Relaxed point defects in SnBa25F54 (P1)

Each is one defect in a periodic cell, named by the atoms that it adds and removes. Nearby atoms may have rearranged, and its site needn't be the most stable one. Unless it was free, the lattice is the bulk crystal's, which may come from another functional.

One interstitial Ag atom (AgBa25F54Sn, net moment 1 μB), relaxed in r2SCAN with the lattice free:
81
Lattice="-13.0693 -0.0328 -0.0383 6.4939 -3.7635 -10.6993 19.4939 -18.7961 -21.3987" pbc="T T T"
Ba 17.259 -22.552 -32.08
Sn 13.046 -22.512 -31.948
Ba 10.82 -21.324 -28.571
Ba 19.442 -21.3 -28.556
Ag 15.259 -21.234 -28.334
F 12.955 -20.116 -27.679
F 21.684 -20.045 -27.651
F 17.355 -20.024 -27.63
F 8.618 -17.556 -25.922
F 12.95 -17.549 -25.89
F 17.306 -17.512 -25.882
Ba 12.967 -20.077 -25.024
Ba 17.312 -20.049 -24.982
Ba 21.63 -20.017 -24.971
Ba 19.499 -16.326 -24.971
F 10.736 -18.836 -24.06
F 15.112 -18.778 -24.091
F 19.487 -18.793 -24.137
F 10.774 -16.311 -22.288
F 15.189 -16.299 -22.275
F 6.465 -16.661 -22.206
Ba 4.28 -15.097 -21.45
Ba 8.624 -15.08 -21.38
Ba 12.981 -15.037 -21.412
F 8.292 -17.744 -20.668
F 17.634 -17.725 -20.617
F 6.434 -13.85 -20.575
F 12.967 -17.55 -20.543
F 10.798 -13.792 -20.543
F 15.18 -13.767 -20.539
F 4.274 -15.097 -18.811
F 8.655 -15.086 -18.77
F 13.01 -15.02 -18.76
F 2.069 -11.278 -18.811
F 6.451 -11.294 -18.761
F 10.87 -11.246 -18.773
Ba 6.49 -13.856 -17.866
Ba 2.109 -13.801 -17.888
Ba 10.8 -13.815 -17.857
F 4.28 -12.548 -16.989
F 8.634 -12.528 -16.968
F 13.007 -12.501 -16.952
F -0.07 -10.052 -15.211
F 4.296 -10.044 -15.19
F 8.67 -10.013 -15.173
Ba 4.281 -12.547 -14.296
Ba 8.648 -12.534 -14.288
Ba -2.23 -8.793 -14.305
Ba 2.116 -8.765 -14.324
Ba 6.476 -8.772 -14.288
F 2.074 -11.318 -13.361
F 6.469 -11.284 -13.376
F 4.312 -7.557 -13.392
F -0.075 -7.549 -13.388
F 10.863 -11.284 -13.346
F 8.666 -7.478 -13.346
F -2.251 -8.805 -11.619
F 2.13 -8.796 -11.601
F 6.498 -8.73 -11.576
F -0.053 -5.016 -11.601
F 4.277 -5.037 -11.633
F -4.684 -4.835 -11.507
Ba -4.421 -7.51 -10.75
Ba -0.054 -7.537 -10.725
Ba 4.302 -7.483 -10.738
F -2.264 -6.267 -9.876
F 6.486 -5.899 -9.918
F 2.117 -6.284 -9.82
F -6.554 -3.777 -8.462
F -2.225 -3.726 -8.071
F 2.208 -3.728 -8.073
Ba 2.155 -6.262 -7.163
Ba -6.532 -6.237 -7.172
Ba -2.242 -6.216 -7.166
F -4.419 -4.992 -6.28
F -0.021 -5.023 -6.269
F 4.365 -4.985 -6.261
F -8.733 -2.53 -4.511
F 0.012 -2.527 -4.484
F -4.358 -2.509 -4.419
Ba -4.323 -0.028 -0.039
